Relaxed crystal structures

Bi3SeBr7 (P3m1), relaxed in r2SCAN+rVV10:
{"group": "P3m1", "cell": {"a": 8.219, "c": 6.372}, "sites": [["Bi", "3d", 0.1618, 0.8382, 0], ["Se", "1a", 0, 0, 0.2548], ["Br", "1b", "1/3", "2/3", 0.7138], ["Br", "3d", 0.5015, 0.4985, 0.249], ["Br", "3d", 0.8341, 0.1659, 0.7344]]}
